Relaxed structures from a DFT study of these cases:
- dicarbonyl(methylcyclopentadienyl)(nitrosyl)molybdenum adsorbed on a full inhibitor layer of bis(dimethylamino)dimethylsilane (bound by SiMe2(NMe2)2 + H* → SiC4H12N* + C2H7N; 1.8 per nm²) on amorphous Al2O3 with 7.2 OH per nm²
- the reaction [C4H12NSi]* + Mo(MeCp)(CO)2(NO) → [C4H12NSi]Mo(MeCp)(CO)(NO)* + CO (Mo(MeCp)(CO)2(NO) = dicarbonyl(methylcyclopentadienyl)(nitrosyl)molybdenum) at a full inhibitor layer of bis(dimethylamino)dimethylsilane (bound by SiMe2(NMe2)2 + H* → SiC4H12N* + C2H7N; 1.8 per nm²) on amorphous Al2O3 with 7.2 OH per nm²
- the reaction Mo(MeCp)(CO)2(NO) → Mo(MeCp)(CO)(NO)* + CO (Mo(MeCp)(CO)2(NO) = dicarbonyl(methylcyclopentadienyl)(nitrosyl)molybdenum) at a full inhibitor layer of bis(dimethylamino)dimethylsilane (bound by SiMe2(NMe2)2 + H* → SiC4H12N* + C2H7N; 1.8 per nm²) on amorphous Al2O3 with 7.2 OH per nm²
- the reaction O-H* + Mo(MeCp)(CO)2(NO) → O-Mo(CO)2(NO)* + MeCpH (Mo(MeCp)(CO)2(NO) = dicarbonyl(methylcyclopentadienyl)(nitrosyl)molybdenum) at a full inhibitor layer of bis(dimethylamino)dimethylsilane (bound by SiMe2(NMe2)2 + H* → SiC4H12N* + C2H7N; 1.8 per nm²) on amorphous Al2O3 with 7.2 OH per nm²
- dicarbonyl(methylcyclopentadienyl)(nitrosyl)molybdenum adsorbed on a full inhibitor layer of bis(dimethylamino)dimethylsilane (bound by SiMe2(NMe2)2 + H* → SiC4H12N* + C2H7N; 1.8 per nm²), less one molecule per cell, on amorphous Al2O3 with 7.2 OH per nm²
- the reaction Mo(MeCp)(CO)2(NO) → Mo(MeCp)(CO)(NO)* + CO (Mo(MeCp)(CO)2(NO) = dicarbonyl(methylcyclopentadienyl)(nitrosyl)molybdenum) at a full inhibitor layer of bis(dimethylamino)dimethylsilane (bound by SiMe2(NMe2)2 + H* → SiC4H12N* + C2H7N; 1.8 per nm²), less one molecule per cell, on amorphous Al2O3 with 7.2 OH per nm²
- the reaction O-H* + Mo(MeCp)(CO)2(NO) → O-Mo(CO)2(NO)* + MeCpH (Mo(MeCp)(CO)2(NO) = dicarbonyl(methylcyclopentadienyl)(nitrosyl)molybdenum) at a full inhibitor layer of bis(dimethylamino)dimethylsilane (bound by SiMe2(NMe2)2 + H* → SiC4H12N* + C2H7N; 1.8 per nm²), less one molecule per cell, on amorphous Al2O3 with 7.2 OH per nm²
- the reaction [C4H12NSi]* + Mo(MeCp)(CO)2(NO) → [C4H12NSi]Mo(MeCp)(CO)(NO)* + CO (Mo(MeCp)(CO)2(NO) = dicarbonyl(methylcyclopentadienyl)(nitrosyl)molybdenum) at a full inhibitor layer of bis(dimethylamino)dimethylsilane (bound by SiMe2(NMe2)2 + H* → SiC4H12N* + C2H7N; 1.8 per nm²), less one molecule per cell, on amorphous Al2O3 with 7.2 OH per nm²

They can include metastable forms and reference structures, such as a clean host or a free molecule. Learned potentials proposed many of the starting structures, and made any amorphous part.

A slab (Al36C15H43MoN3O63Si2), relaxed in r2SCAN+rVV10 with the first 52 atoms held:
163
Lattice="10.3634 0 0 -0.0736 10.699 0 0 0 32.5" pbc="T T F"
H 0.559 4.656 6
H 9.607 0.713 6.199
H 5.632 10.403 6.731
O 0.467 5.129 6.829
O 9.748 10.666 6.761
H 9.216 6.821 7.071
O 5.081 10.394 7.52
H 5.85 3.325 7.611
H 1.074 0.032 7.696
O 8.667 6.339 7.703
O 9.895 2.857 7.856
O 7.309 9.059 7.923
O 7.394 1.112 8.008
O 5.21 2.731 8.013
O 2.407 3.369 8.13
Al 9.449 4.684 8.081
Al 1.776 5.05 8.104
O 2.843 6.349 8.106
Al 8.641 10.293 8.097
O 1.708 0.529 8.281
Al 1.059 2.227 8.485
Al 5.694 1.061 8.626
O 7.882 4.029 8.639
O 9.609 8.793 8.656
Al 8.473 2.212 8.85
Al 5.698 9.097 8.78
Al 8.071 7.672 8.858
O 3.776 9.044 9.201
Al 3.864 3.176 9.336
O 0.419 4.942 9.326
O 9.387 0.712 9.424
Al 3.141 7.388 9.432
O 4.031 1.361 9.509
O 6.329 7.542 9.528
Al 2.936 10.63 9.5
O 5.972 10.427 9.972
Al 6.879 4.149 10.114
O 0.801 2.328 10.245
O 5.134 4.168 10.174
Al 10.305 8.272 10.16
O 1.593 7.613 10.329
O 9.011 7.104 10.36
O 7.605 2.534 10.503
O 2.728 4.054 10.619
Al 0.226 0.58 10.739
O 4.096 6.629 10.674
Al 0.954 4.024 10.781
O 1.936 10.629 10.955
O 7.274 5.504 11.122
Al 5.875 6.843 11.183
O 9.971 9.604 11.252
Al 4.009 4.947 11.604
Al 5.884 10.121 11.644
Al 8.893 5.935 11.704
O 10.05 4.544 11.95
Al 8.015 1.816 12.086
Al 1.984 7.263 12.082
O 9.743 1.328 12.209
O 6.371 8.451 12.201
O 4.385 10.524 12.513
O 6.884 0.557 12.571
O 2.474 5.645 12.567
O 5.237 5.97 12.616
O 0.255 7.41 12.648
Al 2.546 10.39 12.686
O 4.519 3.563 12.765
Al 10.095 9.116 12.897
O 2.718 8.533 13.067
O 7.639 3.121 13.182
O 2.318 1.416 13.336
O 8.606 5.916 13.519
O 0.871 10.227 13.532
Al 0.396 1.207 13.709
Al 3.499 2.587 13.831
Al 6.016 3.332 13.78
Al 9.662 4.347 13.806
Al 7.064 8.514 13.885
O 8.816 8.607 13.961
Al 5.343 0.227 14.051
O 0.315 2.916 14.319
Al 2.267 5.352 14.312
Al 5.138 6.149 14.317
Al 9.947 7.026 14.445
O 5.074 1.906 14.5
O 0.545 5.507 14.527
H 1.249 3.249 14.641
O 2.639 3.74 14.802
O 6.493 7.151 14.821
O 6.633 10.013 14.789
O 9.401 0.931 14.928
O 6.049 4.718 14.903
O 3.498 6.577 14.853
Al 2.834 8.323 14.945
O 3.91 9.93 14.936
Al 7.642 5.613 15.118
O 0.961 8.054 15.15
O 8.655 4.117 15.348
Al 8.047 10.678 15.677
Al 9.171 2.502 15.899
H 3.934 10.026 15.903
O 8.865 6.733 15.951
H 0.745 8.45 16.004
H 8.561 7.584 16.334
O 7.674 1.53 16.533
O 2.952 8.502 16.723
O 8.457 9.383 16.766
H 4.594 0.973 17.046
H 2.792 5.387 16.983
H 4.844 4.602 17.161
H 1.148 5.986 17.232
O 10.213 2.552 17.27
H 0.499 3.254 17.339
H 5.543 10.296 17.532
H 8.768 9.605 17.645
H 4.205 3.039 17.66
H 7.177 5.214 17.747
C 2.141 5.912 17.685
C 5.301 0.612 17.796
H 0.88 9.716 17.766
Si 6.765 1.743 17.944
C 4.887 3.838 17.948
H 5.242 7.01 17.994
H 0.101 8.118 18.007
N 6.242 3.352 18.106
Si 2.893 7.581 18.06
C 7.163 4.396 18.492
C 0.609 8.947 18.502
H 8.182 4.017 18.573
H 2.066 5.296 18.581
H 9.574 6.165 18.573
H 4.777 0.554 18.75
C 4.603 7.445 18.77
H 4.521 4.288 18.879
H 5.016 8.428 19.004
H 2.796 10.32 18.958
H 8.889 1.666 19.209
N 1.8 8.458 19.221
H 10.279 9.395 19.221
C 7.893 1.236 19.334
H 7.996 0.146 19.36
H 6.887 4.856 19.449
C 9.648 6.124 19.651
H 4.671 6.815 19.656
C 2.478 9.656 19.771
H 0.315 4.178 19.995
H 7.494 1.544 20.302
H 8.571 7.977 20.336
C 10.201 5.06 20.399
H 3.338 9.357 20.367
H 1.787 10.197 20.418
C 9.115 7.075 20.58
Mo 1.109 6.999 20.882
N 2.679 6.169 21.107
O 3.629 5.466 21.278
C 10.037 5.357 21.782
C 9.354 6.597 21.9
C 1.457 8.285 22.298
H 0.005 4.748 22.61
H 8.851 8.316 23.083
C 8.881 7.229 23.166
O 1.575 8.974 23.228
H 7.872 6.883 23.402
H 9.531 6.973 24.002

A slab (Al36C12H32MoN2O64Si), relaxed in r2SCAN+rVV10 with the first 52 atoms held:
148
Lattice="10.3634 0 0 -0.0736 10.699 0 0 0 30" pbc="T T F"
H 0.559 4.656 6
H 9.607 0.713 6.199
H 5.632 10.403 6.731
O 0.467 5.129 6.829
O 9.748 10.666 6.761
H 9.216 6.821 7.071
O 5.081 10.394 7.52
H 5.85 3.325 7.611
H 1.074 0.032 7.696
O 8.667 6.339 7.703
O 9.895 2.857 7.856
O 7.309 9.059 7.923
O 7.394 1.112 8.008
O 5.21 2.731 8.013
O 2.407 3.369 8.13
Al 9.449 4.684 8.081
Al 1.776 5.05 8.104
O 2.843 6.349 8.106
Al 8.641 10.293 8.097
O 1.708 0.529 8.281
Al 1.059 2.227 8.485
Al 5.694 1.061 8.626
O 7.882 4.029 8.639
O 9.609 8.793 8.656
Al 8.473 2.212 8.85
Al 5.698 9.097 8.78
Al 8.071 7.672 8.858
O 3.776 9.044 9.201
Al 3.864 3.176 9.336
O 0.419 4.942 9.326
O 9.387 0.712 9.424
Al 3.141 7.388 9.432
O 4.031 1.361 9.509
O 6.329 7.542 9.528
Al 2.936 10.63 9.5
O 5.972 10.427 9.972
Al 6.879 4.149 10.114
O 0.801 2.328 10.245
O 5.134 4.168 10.174
Al 10.305 8.272 10.16
O 1.593 7.613 10.329
O 9.011 7.104 10.36
O 7.605 2.534 10.503
O 2.728 4.054 10.619
Al 0.226 0.58 10.739
O 4.096 6.629 10.674
Al 0.954 4.024 10.781
O 1.936 10.629 10.955
O 7.274 5.504 11.122
Al 5.875 6.843 11.183
O 9.971 9.604 11.252
Al 4.009 4.947 11.604
Al 5.903 10.123 11.642
Al 8.885 5.939 11.713
O 10.039 4.541 11.946
Al 8.034 1.814 12.081
Al 1.992 7.262 12.081
O 9.757 1.322 12.218
O 6.373 8.446 12.199
O 4.398 10.538 12.488
O 6.904 0.559 12.572
O 2.474 5.642 12.569
O 5.237 5.966 12.615
O 0.26 7.422 12.653
Al 2.564 10.383 12.692
O 4.525 3.547 12.753
Al 10.092 9.127 12.897
O 2.744 8.526 13.055
O 7.683 3.118 13.196
O 2.319 1.422 13.341
O 8.592 5.928 13.53
O 0.891 10.214 13.53
Al 0.418 1.194 13.712
Al 3.505 2.591 13.833
Al 6.034 3.337 13.751
Al 9.607 4.349 13.802
Al 7.061 8.487 13.881
Al 5.327 0.216 14.042
O 8.808 8.648 13.964
O 0.28 2.906 14.347
Al 2.261 5.357 14.318
Al 5.143 6.13 14.32
Al 9.963 7.012 14.418
O 5.092 1.906 14.507
O 0.534 5.476 14.509
H 1.218 3.258 14.637
O 2.625 3.734 14.805
O 6.482 7.147 14.842
O 6.612 9.992 14.787
O 6.041 4.694 14.884
O 3.505 6.565 14.858
Al 2.854 8.325 14.937
O 3.858 9.977 14.904
O 9.447 0.891 14.952
O 0.999 8.01 15.139
Al 7.614 5.629 15.267
O 8.655 4.13 15.384
Al 8.062 10.629 15.632
Al 9.197 2.502 15.852
O 8.928 6.791 15.92
H 3.832 10.321 15.851
H 0.921 8.082 16.1
H 8.653 7.645 16.318
O 7.673 1.536 16.417
H 2.566 1.72 16.737
H 6.806 1.874 16.651
O 2.876 8.403 16.728
O 8.471 9.397 16.792
H 1.717 0.172 16.857
H 0.59 3.126 17.2
O 10.199 2.539 17.274
O 6.954 5.552 17.252
C 2.445 0.82 17.351
N 3.728 0.134 17.504
H 4.823 1.921 17.473
O 1.049 5.724 17.54
H 5.959 8.71 17.492
H 8.751 9.633 17.677
Si 3.556 9.128 17.98
H 5.69 0.516 18.15
C 4.723 1.017 18.089
N 7.749 5.528 18.152
C 0.12 5.693 18.208
H 2.014 1.128 18.312
C 5.282 8.529 18.333
H 5.25 7.447 18.486
H 4.447 1.35 19.103
H 5.724 8.976 19.227
H 1.454 9.293 19.295
H 1.564 3.263 19.375
Mo 8.953 5.484 19.472
C 2.465 8.926 19.487
H 9.35 2.47 19.59
C 8.854 7.446 19.704
H 2.384 7.867 19.751
O 8.788 8.585 19.863
C 9.318 3.28 20.305
C 1.504 3.759 20.343
H 2.104 4.669 20.31
H 2.856 9.458 20.359
C 0.085 4.043 20.71
H 7.154 3.475 20.815
C 8.166 3.832 20.932
H 1.949 3.091 21.085
C 9.989 5.072 21.576
C 8.573 4.944 21.719
H 0.248 5.813 22.055
H 7.939 5.559 22.337

A slab (Al36C12H32MoN2O64Si), relaxed in r2SCAN+rVV10 with the first 52 atoms held:
148
Lattice="10.3634 0 0 -0.0736 10.699 0 0 0 30" pbc="T T F"
H 0.559 4.656 6
H 9.607 0.713 6.199
H 5.632 10.403 6.731
O 0.467 5.129 6.829
O 9.748 10.666 6.761
H 9.216 6.821 7.071
O 5.081 10.394 7.52
H 5.85 3.325 7.611
H 1.074 0.032 7.696
O 8.667 6.339 7.703
O 9.895 2.857 7.856
O 7.309 9.059 7.923
O 7.394 1.112 8.008
O 5.21 2.731 8.013
O 2.407 3.369 8.13
Al 9.449 4.684 8.081
Al 1.776 5.05 8.104
O 2.843 6.349 8.106
Al 8.641 10.293 8.097
O 1.708 0.529 8.281
Al 1.059 2.227 8.485
Al 5.694 1.061 8.626
O 7.882 4.029 8.639
O 9.609 8.793 8.656
Al 8.473 2.212 8.85
Al 5.698 9.097 8.78
Al 8.071 7.672 8.858
O 3.776 9.044 9.201
Al 3.864 3.176 9.336
O 0.419 4.942 9.326
O 9.387 0.712 9.424
Al 3.141 7.388 9.432
O 4.031 1.361 9.509
O 6.329 7.542 9.528
Al 2.936 10.63 9.5
O 5.972 10.427 9.972
Al 6.879 4.149 10.114
O 0.801 2.328 10.245
O 5.134 4.168 10.174
Al 10.305 8.272 10.16
O 1.593 7.613 10.329
O 9.011 7.104 10.36
O 7.605 2.534 10.503
O 2.728 4.054 10.619
Al 0.226 0.58 10.739
O 4.096 6.629 10.674
Al 0.954 4.024 10.781
O 1.936 10.629 10.955
O 7.274 5.504 11.122
Al 5.875 6.843 11.183
O 9.971 9.604 11.252
Al 4.009 4.947 11.604
Al 5.903 10.122 11.641
Al 8.885 5.939 11.713
O 10.039 4.54 11.946
Al 8.033 1.815 12.081
Al 1.992 7.262 12.081
O 9.757 1.322 12.217
O 6.373 8.446 12.199
O 4.398 10.537 12.487
O 6.902 0.56 12.573
O 2.475 5.642 12.569
O 5.236 5.967 12.616
O 0.26 7.421 12.651
Al 2.564 10.383 12.691
O 4.527 3.548 12.754
Al 10.093 9.126 12.896
O 2.744 8.526 13.055
O 7.685 3.118 13.198
O 2.318 1.422 13.34
O 8.591 5.927 13.53
O 0.892 10.213 13.529
Al 0.418 1.192 13.71
Al 3.504 2.591 13.831
Al 6.035 3.336 13.753
Al 9.605 4.349 13.8
Al 7.061 8.485 13.881
Al 5.33 0.216 14.04
O 8.808 8.643 13.961
O 0.278 2.904 14.347
Al 2.261 5.358 14.319
Al 5.142 6.13 14.321
Al 9.961 7.011 14.416
O 5.09 1.905 14.506
O 0.532 5.475 14.507
H 1.218 3.258 14.636
O 2.623 3.733 14.802
O 6.482 7.146 14.844
O 6.612 9.989 14.786
O 9.445 0.887 14.946
O 6.041 4.694 14.885
O 3.505 6.566 14.862
Al 2.852 8.327 14.937
O 3.861 9.976 14.904
O 0.998 8.007 15.139
Al 7.615 5.627 15.266
O 8.658 4.131 15.387
Al 8.059 10.633 15.631
Al 9.201 2.5 15.845
O 8.926 6.791 15.922
H 3.84 10.318 15.85
H 0.924 8.076 16.1
H 8.65 7.644 16.32
O 7.672 1.544 16.404
H 2.608 1.73 16.728
H 6.814 1.877 16.669
O 2.865 8.415 16.729
O 8.458 9.406 16.801
H 1.733 0.2 16.889
H 0.622 3.064 17.205
O 10.205 2.51 17.265
O 6.956 5.544 17.262
C 2.478 0.844 17.361
N 3.752 0.138 17.509
H 4.869 1.91 17.477
O 1.054 5.692 17.507
H 5.959 8.688 17.482
H 8.832 9.657 17.646
Si 3.561 9.132 17.978
H 5.721 0.491 18.146
C 4.76 1.005 18.092
N 7.752 5.529 18.16
C 0.125 5.663 18.175
H 2.068 1.18 18.323
C 5.281 8.51 18.322
H 5.233 7.427 18.467
H 4.492 1.342 19.107
H 5.73 8.946 19.219
H 1.469 9.314 19.307
H 9.987 2.653 19.527
Mo 8.974 5.478 19.462
C 2.479 8.943 19.493
C 8.908 7.441 19.69
H 2.397 7.886 19.765
O 8.864 8.579 19.866
C 9.691 3.381 20.271
H 7.495 3.057 20.446
H 2.882 9.481 20.356
C 8.372 3.617 20.734
H 1.234 4.457 20.729
C 0.169 4.356 20.888
C 8.4 4.729 21.629
C 9.75 5.179 21.735
H 7.56 5.142 22.166
H 0.732 6.797 22.163
C 10.249 6.279 22.613
H 9.467 7.012 22.813
H 0.216 5.873 23.573

A slab (Al36C12H32MoN2O64Si), relaxed in r2SCAN+rVV10 with the first 52 atoms held:
148
Lattice="10.3634 0 0 -0.0736 10.699 0 0 0 30" pbc="T T F"
H 0.559 4.656 6
H 9.607 0.713 6.199
H 5.632 10.403 6.731
O 0.467 5.129 6.829
O 9.748 10.666 6.761
H 9.216 6.821 7.071
O 5.081 10.394 7.52
H 5.85 3.325 7.611
H 1.074 0.032 7.696
O 8.667 6.339 7.703
O 9.895 2.857 7.856
O 7.309 9.059 7.923
O 7.394 1.112 8.008
O 5.21 2.731 8.013
O 2.407 3.369 8.13
Al 9.449 4.684 8.081
Al 1.776 5.05 8.104
O 2.843 6.349 8.106
Al 8.641 10.293 8.097
O 1.708 0.529 8.281
Al 1.059 2.227 8.485
Al 5.694 1.061 8.626
O 7.882 4.029 8.639
O 9.609 8.793 8.656
Al 8.473 2.212 8.85
Al 5.698 9.097 8.78
Al 8.071 7.672 8.858
O 3.776 9.044 9.201
Al 3.864 3.176 9.336
O 0.419 4.942 9.326
O 9.387 0.712 9.424
Al 3.141 7.388 9.432
O 4.031 1.361 9.509
O 6.329 7.542 9.528
Al 2.936 10.63 9.5
O 5.972 10.427 9.972
Al 6.879 4.149 10.114
O 0.801 2.328 10.245
O 5.134 4.168 10.174
Al 10.305 8.272 10.16
O 1.593 7.613 10.329
O 9.011 7.104 10.36
O 7.605 2.534 10.503
O 2.728 4.054 10.619
Al 0.226 0.58 10.739
O 4.096 6.629 10.674
Al 0.954 4.024 10.781
O 1.936 10.629 10.955
O 7.274 5.504 11.122
Al 5.875 6.843 11.183
O 9.971 9.604 11.252
Al 4.009 4.947 11.604
Al 5.903 10.123 11.642
Al 8.885 5.939 11.713
O 10.039 4.541 11.946
Al 8.034 1.814 12.081
Al 1.991 7.262 12.081
O 9.757 1.322 12.218
O 6.374 8.446 12.198
O 4.398 10.537 12.488
O 6.904 0.559 12.571
O 2.473 5.642 12.568
O 5.236 5.966 12.614
O 0.259 7.422 12.652
Al 2.564 10.383 12.692
O 4.525 3.547 12.753
Al 10.092 9.127 12.897
O 2.743 8.527 13.055
O 7.683 3.118 13.196
O 2.318 1.421 13.341
O 8.592 5.928 13.531
O 0.89 10.214 13.53
Al 0.417 1.193 13.713
Al 3.504 2.59 13.832
Al 6.034 3.336 13.752
Al 9.607 4.349 13.802
Al 7.061 8.488 13.881
Al 5.327 0.215 14.043
O 8.809 8.646 13.964
O 0.279 2.905 14.347
Al 2.261 5.357 14.317
Al 5.142 6.13 14.319
Al 9.962 7.012 14.42
O 5.09 1.905 14.506
O 0.533 5.476 14.511
H 1.219 3.258 14.637
O 2.623 3.733 14.803
O 6.482 7.148 14.84
O 6.614 9.993 14.786
O 6.04 4.694 14.881
O 3.505 6.564 14.857
Al 2.854 8.324 14.937
O 3.861 9.974 14.905
O 9.447 0.89 14.955
O 1 8.009 15.141
Al 7.613 5.628 15.264
O 8.654 4.13 15.385
Al 8.061 10.63 15.636
Al 9.2 2.503 15.853
O 8.925 6.79 15.922
H 3.843 10.312 15.854
H 0.925 8.074 16.103
H 8.65 7.643 16.321
O 7.677 1.537 16.422
H 2.607 1.728 16.743
H 6.817 1.867 16.686
O 2.877 8.402 16.729
H 1.744 0.185 16.843
O 8.462 9.397 16.798
H 0.587 3.147 17.193
O 6.935 5.556 17.247
C 2.472 0.824 17.349
O 10.208 2.545 17.271
N 3.748 0.126 17.507
H 4.861 1.901 17.481
H 5.955 8.67 17.518
O 1.03 5.734 17.602
H 8.763 9.638 17.674
Si 3.553 9.121 17.986
C 4.748 0.998 18.098
H 5.71 0.486 18.163
N 7.725 5.55 18.152
H 2.035 1.128 18.309
C 0.094 5.7 18.259
C 5.269 8.503 18.354
H 5.219 7.421 18.512
H 4.472 1.337 19.11
H 5.71 8.947 19.251
H 1.438 9.301 19.275
H 1.369 3.099 19.369
H 9.123 2.451 19.548
Mo 8.9 5.486 19.493
C 2.447 8.937 19.484
C 8.824 7.446 19.748
H 2.364 7.883 19.762
O 8.769 8.584 19.917
C 9.128 3.25 20.277
C 1.336 3.575 20.349
H 1.991 4.446 20.344
H 2.829 9.482 20.352
C 10.297 3.935 20.71
H 6.973 3.557 20.776
C 8.003 3.851 20.908
H 1.732 2.862 21.077
C 9.889 4.968 21.597
C 8.466 4.919 21.725
H 0.185 5.661 22.099
H 7.861 5.556 22.35

A slab (Al36C12H32MoN2O64Si), relaxed in r2SCAN+rVV10 with the first 52 atoms held:
148
Lattice="10.3634 0 0 -0.0736 10.699 0 0 0 30" pbc="T T F"
H 0.559 4.656 6
H 9.607 0.713 6.199
H 5.632 10.403 6.731
O 0.467 5.129 6.829
O 9.748 10.666 6.761
H 9.216 6.821 7.071
O 5.081 10.394 7.52
H 5.85 3.325 7.611
H 1.074 0.032 7.696
O 8.667 6.339 7.703
O 9.895 2.857 7.856
O 7.309 9.059 7.923
O 7.394 1.112 8.008
O 5.21 2.731 8.013
O 2.407 3.369 8.13
Al 9.449 4.684 8.081
Al 1.776 5.05 8.104
O 2.843 6.349 8.106
Al 8.641 10.293 8.097
O 1.708 0.529 8.281
Al 1.059 2.227 8.485
Al 5.694 1.061 8.626
O 7.882 4.029 8.639
O 9.609 8.793 8.656
Al 8.473 2.212 8.85
Al 5.698 9.097 8.78
Al 8.071 7.672 8.858
O 3.776 9.044 9.201
Al 3.864 3.176 9.336
O 0.419 4.942 9.326
O 9.387 0.712 9.424
Al 3.141 7.388 9.432
O 4.031 1.361 9.509
O 6.329 7.542 9.528
Al 2.936 10.63 9.5
O 5.972 10.427 9.972
Al 6.879 4.149 10.114
O 0.801 2.328 10.245
O 5.134 4.168 10.174
Al 10.305 8.272 10.16
O 1.593 7.613 10.329
O 9.011 7.104 10.36
O 7.605 2.534 10.503
O 2.728 4.054 10.619
Al 0.226 0.58 10.739
O 4.096 6.629 10.674
Al 0.954 4.024 10.781
O 1.936 10.629 10.955
O 7.274 5.504 11.122
Al 5.875 6.843 11.183
O 9.971 9.604 11.252
Al 4.009 4.947 11.604
Al 5.939 10.127 11.649
Al 8.876 5.942 11.714
O 10.04 4.552 11.948
Al 8.064 1.809 12.067
Al 1.971 7.268 12.09
O 9.788 1.33 12.222
O 6.381 8.421 12.176
O 7.002 0.517 12.549
O 4.419 10.526 12.484
O 2.457 5.643 12.565
O 5.236 5.962 12.611
O 4.543 3.54 12.736
O 0.235 7.474 12.711
Al 2.573 10.372 12.697
Al 10.058 9.177 12.915
O 2.751 8.513 13.052
O 7.707 3.099 13.202
O 2.325 1.432 13.314
O 8.62 5.98 13.53
O 0.907 10.216 13.531
Al 0.462 1.209 13.706
Al 6.047 3.311 13.743
Al 3.513 2.595 13.809
Al 9.61 4.365 13.799
Al 7.014 8.456 13.862
O 8.73 8.905 14.027
Al 5.228 0.175 14.087
Al 2.284 5.342 14.319
Al 5.157 6.098 14.315
O 0.279 2.913 14.355
O 5.077 1.886 14.487
O 0.561 5.458 14.522
Al 10.016 6.976 14.452
H 1.194 3.268 14.67
O 2.66 3.728 14.802
O 3.521 6.562 14.836
O 6.486 9.919 14.758
O 6.044 4.664 14.872
O 6.485 7.121 14.851
Al 2.854 8.318 14.933
O 3.705 10.033 14.879
O 9.526 0.875 14.971
O 1.007 8.014 15.18
O 8.658 4.14 15.362
Al 7.596 5.633 15.363
Al 8.112 10.474 15.391
Al 9.037 2.462 15.761
H 3.591 10.445 15.821
O 8.95 6.823 15.913
O 7.534 1.437 16.092
H 0.94 8.04 16.144
H 6.65 1.714 16.342
H 8.693 7.677 16.329
H 1.96 1.583 16.625
O 2.951 8.35 16.73
H 1.355 10.586 16.656
O 8.523 9.437 16.75
C 2.009 0.644 17.19
H 4.169 2.177 17.217
O 7.004 5.517 17.226
H 5.882 9.182 17.21
N 3.401 0.218 17.33
O 9.788 2.552 17.401
C 2.949 5.528 17.395
H 7.987 9.508 17.542
H 9.904 1.662 17.748
H 5.29 0.957 17.867
C 4.25 1.286 17.851
N 7.654 4.701 17.889
O 3.936 5.478 17.94
Si 3.545 9.248 17.917
H 1.531 0.821 18.163
C 5.37 8.985 18.157
H 5.555 7.936 18.404
H 1.901 3.261 18.509
H 0.638 5.895 18.73
H 3.99 1.574 18.877
Mo 8.756 3.795 18.918
H 5.802 9.61 18.943
H 1.515 9.101 19.334
C 7.478 2.432 19.49
C 0.141 5.307 19.487
C 2.589 8.977 19.494
C 1.81 3.318 19.594
H 2.748 7.962 19.867
O 6.701 1.714 19.971
H 1.806 2.306 19.998
H 2.7 3.827 19.973
C 0.579 4.053 19.995
H 8.699 6.531 19.979
C 9.281 5.637 20.146
H 2.899 9.668 20.282
C 9.999 3.611 20.95
C 8.954 4.588 21.052
H 10.063 2.69 21.511
H 8.127 4.565 21.743
